Relaxed point defects in BaThCuZnSi2 (P21/m)

Each is one defect in a periodic cell, named by the atoms that it adds and removes. Nearby atoms may have rearranged, and its site needn't be the most stable one. Unless it was free, the lattice is the bulk crystal's, which may come from another functional.

One Ba vacancy (Ba7Cu8Si16Th8Zn8), relaxed in r2SCAN:
47
Lattice="7.3016 -8.4364 0.0026 7.2889 0 9.0644 -14.5778 -16.8728 -18.1287" pbc="T T T"
Zn -6.65 -22.172 -15.559
Si -7.933 -20.036 -15.632
Si -11.505 -17.934 -15.472
Th -5.427 -20.038 -13.583
Th -9.134 -17.94 -13.601
Si -6.641 -17.944 -11.706
Cu -4.233 -17.923 -11.69
Cu -4.227 -22.146 -11.619
Si -3.056 -20.044 -11.579
Zn -7.872 -15.818 -11.627
Ba -5.427 -11.729 -9.079
Ba -1.757 -22.204 -9.044
Ba -2.014 -17.85 -9.05
Zn 0.626 -17.937 -6.561
Zn 0.626 -13.7 -6.561
Si -0.644 -11.601 -6.568
Si -4.216 -9.504 -6.554
Si -0.641 -15.818 -6.54
Cu -3.049 -11.604 -6.488
Cu -3.058 -15.818 -6.431
Si -4.216 -13.703 -6.408
Th 1.868 -15.818 -4.532
Th -1.845 -13.696 -4.537
Th 1.862 -11.599 -4.518
Th -1.854 -9.499 -4.543
Si 4.235 -15.818 -2.641
Si 0.648 -13.693 -2.641
Cu 3.056 -13.714 -2.625
Cu 3.062 -9.49 -2.555
Zn -0.618 -11.592 -2.512
Si 4.233 -11.592 -2.515
Si 0.647 -9.494 -2.495
Zn -0.627 -7.382 -2.528
Ba 5.275 -13.787 0.015
Ba 5.531 -9.433 0.02
Ba 1.869 -7.382 -0.008
Ba 1.862 -3.035 -0.014
Si 3.073 -5.26 2.511
Zn 7.928 -9.465 2.57
Cu 4.236 -7.382 2.588
Si 6.636 -7.382 2.648
Cu 4.24 -3.16 2.577
Th 5.435 -5.264 4.522
Th 9.153 -7.382 4.563
Si 11.535 -7.382 6.542
Si 7.936 -5.27 6.569
Zn 6.671 -3.172 6.552

One Th vacancy (Ba8Cu8Si16Th7Zn8), relaxed in r2SCAN:
47
Lattice="7.3016 -8.4364 0.0026 7.2889 0 9.0644 -14.5778 -16.8728 -18.1287" pbc="T T T"
Si -11.472 -17.953 -15.662
Zn -6.59 -22.274 -15.488
Si -7.923 -20.047 -15.514
Th -5.416 -20.052 -13.597
Th -9.18 -17.899 -13.593
Si -3.06 -20.034 -11.655
Cu -4.225 -17.929 -11.662
Cu -4.245 -22.162 -11.624
Si -6.638 -17.927 -11.641
Zn -7.912 -15.818 -11.547
Ba -1.842 -17.908 -9.061
Ba -5.425 -11.599 -9.077
Ba -1.858 -22.124 -9.042
Ba -5.41 -15.818 -9.038
Si -4.183 -13.683 -6.598
Zn 0.614 -17.929 -6.503
Cu -3.074 -15.818 -6.503
Si -0.638 -15.818 -6.5
Zn 0.614 -13.707 -6.503
Cu -3.035 -11.579 -6.505
Si -0.634 -11.59 -6.45
Si -4.238 -9.487 -6.5
Th -1.861 -9.486 -4.557
Th 1.856 -15.818 -4.513
Th -1.891 -13.737 -4.528
Th 1.873 -11.585 -4.532
Si 4.246 -15.818 -2.574
Si 0.65 -13.709 -2.576
Cu 3.064 -13.707 -2.597
Si 4.229 -11.602 -2.591
Cu 3.044 -9.475 -2.56
Zn -0.5 -7.382 -2.627
Zn -0.621 -11.605 -2.509
Si 0.644 -9.524 -2.507
Ba 1.867 -7.382 -0.077
Ba 5.447 -13.728 0.004
Ba 5.43 -9.513 0.022
Ba 1.864 -3.165 -0.013
Si 6.579 -7.382 2.458
Zn 7.988 -9.362 2.641
Cu 4.197 -7.382 2.554
Si 3.051 -5.277 2.564
Cu 4.254 -3.185 2.559
Th 5.428 -5.278 4.507
Si 11.518 -7.382 6.565
Si 7.933 -5.239 6.557
Zn 6.668 -3.158 6.555

One Cu vacancy (Ba8Cu7Si16Th8Zn8), relaxed in r2SCAN:
47
Lattice="7.3016 -8.4364 0.0026 7.2889 0 9.0644 -14.5778 -16.8728 -18.1287" pbc="T T T"
Zn -6.687 -22.115 -15.594
Si -7.945 -20.024 -15.601
Th -9.153 -17.9 -13.674
Th -5.443 -20.001 -13.565
Cu -4.229 -22.148 -11.676
Si -3.053 -20.044 -11.615
Si -6.642 -17.914 -11.584
Cu -4.219 -17.925 -11.632
Zn -7.907 -15.818 -11.606
Ba -1.862 -22.147 -9.072
Ba -5.421 -11.592 -9.075
Ba -1.877 -17.892 -9.001
Ba -5.374 -15.818 -9.01
Zn 0.66 -17.923 -6.539
Si -0.539 -15.818 -6.494
Zn 0.66 -13.714 -6.539
Si -4.28 -13.625 -6.473
Cu -3.053 -11.584 -6.481
Si -0.656 -11.613 -6.537
Si -4.199 -9.486 -6.522
Th -1.864 -13.737 -4.61
Th 1.898 -15.818 -4.504
Th 1.846 -11.636 -4.501
Th -1.853 -9.493 -4.536
Cu 3.07 -13.712 -2.568
Si 4.235 -11.593 -2.55
Cu 3.06 -9.489 -2.612
Si 4.249 -15.818 -2.513
Si 0.647 -13.723 -2.519
Zn -0.626 -11.611 -2.543
Si 0.652 -9.491 -2.544
Zn -0.596 -7.382 -2.55
Ba 5.427 -9.489 -0.007
Ba 1.877 -7.382 -0.023
Ba 1.868 -3.172 -0.011
Ba 5.412 -13.745 0.064
Zn 7.89 -9.522 2.535
Si 6.646 -7.382 2.528
Si 3.09 -5.278 2.542
Cu 4.248 -7.382 2.582
Cu 4.236 -3.18 2.583
Si 3.009 -1.138 2.591
Th 9.17 -7.382 4.467
Th 5.436 -5.271 4.529
Si 11.516 -7.382 6.468
Si 7.941 -5.273 6.52
Zn 6.663 -3.153 6.521

One Zn vacancy (Ba8Cu8Si16Th8Zn7), relaxed in r2SCAN:
47
Lattice="7.3016 -8.4364 0.0026 7.2889 0 9.0644 -14.5778 -16.8728 -18.1287" pbc="T T T"
Zn -6.664 -22.147 -15.616
Si -7.933 -20.027 -15.586
Si -11.492 -17.913 -15.569
Th -5.415 -20.075 -13.6
Th -9.116 -17.881 -13.509
Si -6.603 -17.997 -11.659
Cu -4.257 -22.144 -11.636
Si -3.047 -20.045 -11.607
Cu -4.206 -17.947 -11.645
Ba -5.495 -15.818 -9.173
Ba -1.825 -22.196 -9.136
Ba -5.413 -11.601 -9.078
Ba -1.862 -17.924 -9.035
Zn 0.632 -17.927 -6.505
Cu -3.04 -15.818 -6.472
Si -0.636 -15.818 -6.497
Si -4.203 -13.723 -6.505
Zn 0.632 -13.709 -6.505
Cu -3.038 -11.61 -6.469
Si -0.644 -11.61 -6.522
Si -4.217 -9.492 -6.508
Th 1.874 -11.562 -4.536
Th -1.844 -9.49 -4.545
Th 1.823 -15.818 -4.432
Th -1.827 -13.756 -4.444
Si 4.239 -15.818 -2.552
Cu 3.083 -13.689 -2.58
Si 0.686 -13.64 -2.594
Cu 3.032 -9.493 -2.572
Zn -0.598 -11.579 -2.537
Si 4.242 -11.591 -2.543
Si 0.633 -9.48 -2.514
Zn -0.622 -7.382 -2.519
Ba 5.464 -9.44 -0.072
Ba 5.427 -13.712 0.029
Ba 1.882 -7.382 0.002
Ba 1.876 -3.162 -0.013
Zn 7.914 -9.49 2.512
Si 6.638 -7.382 2.511
Cu 4.223 -7.382 2.604
Si 3.072 -5.272 2.556
Cu 4.251 -3.153 2.595
Th 9.106 -7.382 4.521
Th 5.445 -5.274 4.52
Si 11.439 -7.382 6.472
Zn 6.691 -3.185 6.528
Si 7.922 -5.284 6.55

One Si vacancy (Ba8Cu8Si15Th8Zn8), relaxed in r2SCAN:
47
Lattice="7.3016 -8.4364 0.0026 7.2889 0 9.0644 -14.5778 -16.8728 -18.1287" pbc="T T T"
Zn -6.663 -22.148 -15.586
Si -7.924 -20.038 -15.612
Si -11.509 -17.969 -15.609
Th -5.419 -20.058 -13.564
Th -9.154 -17.957 -13.603
Cu -4.23 -22.151 -11.652
Zn -7.907 -15.818 -11.658
Si -3.044 -20.039 -11.599
Si -6.638 -17.927 -11.608
Cu -4.223 -17.929 -11.65
Ba -1.856 -22.151 -9.063
Ba -5.452 -15.818 -9.101
Ba -5.414 -11.591 -9.074
Ba -1.846 -17.918 -9.033
Cu -3.294 -15.818 -6.453
Si -4.22 -13.668 -6.544
Cu -3.038 -11.585 -6.473
Si -0.635 -11.599 -6.548
Si -4.205 -9.487 -6.525
Zn 0.639 -17.95 -6.447
Zn 0.639 -13.687 -6.447
Th 1.882 -15.818 -4.531
Th -1.865 -13.679 -4.539
Th 1.87 -11.578 -4.499
Th -1.836 -9.49 -4.537
Cu 3.066 -13.708 -2.586
Cu 3.059 -9.485 -2.587
Si 4.232 -15.818 -2.53
Si 0.651 -13.709 -2.544
Zn -0.611 -11.605 -2.525
Si 4.245 -11.598 -2.534
Si 0.648 -9.487 -2.502
Zn -0.621 -7.382 -2.505
Ba 5.443 -13.718 0.032
Ba 5.433 -9.486 0.002
Ba 1.88 -7.382 0.007
Ba 1.875 -3.172 -0.009
Zn 7.915 -9.489 2.542
Si 6.654 -7.382 2.511
Si 3.084 -5.276 2.54
Cu 4.258 -7.382 2.585
Cu 4.251 -3.179 2.591
Th 5.453 -5.274 4.528
Th 9.106 -7.382 4.57
Si 11.516 -7.382 6.509
Zn 6.678 -3.158 6.54
Si 7.937 -5.277 6.562
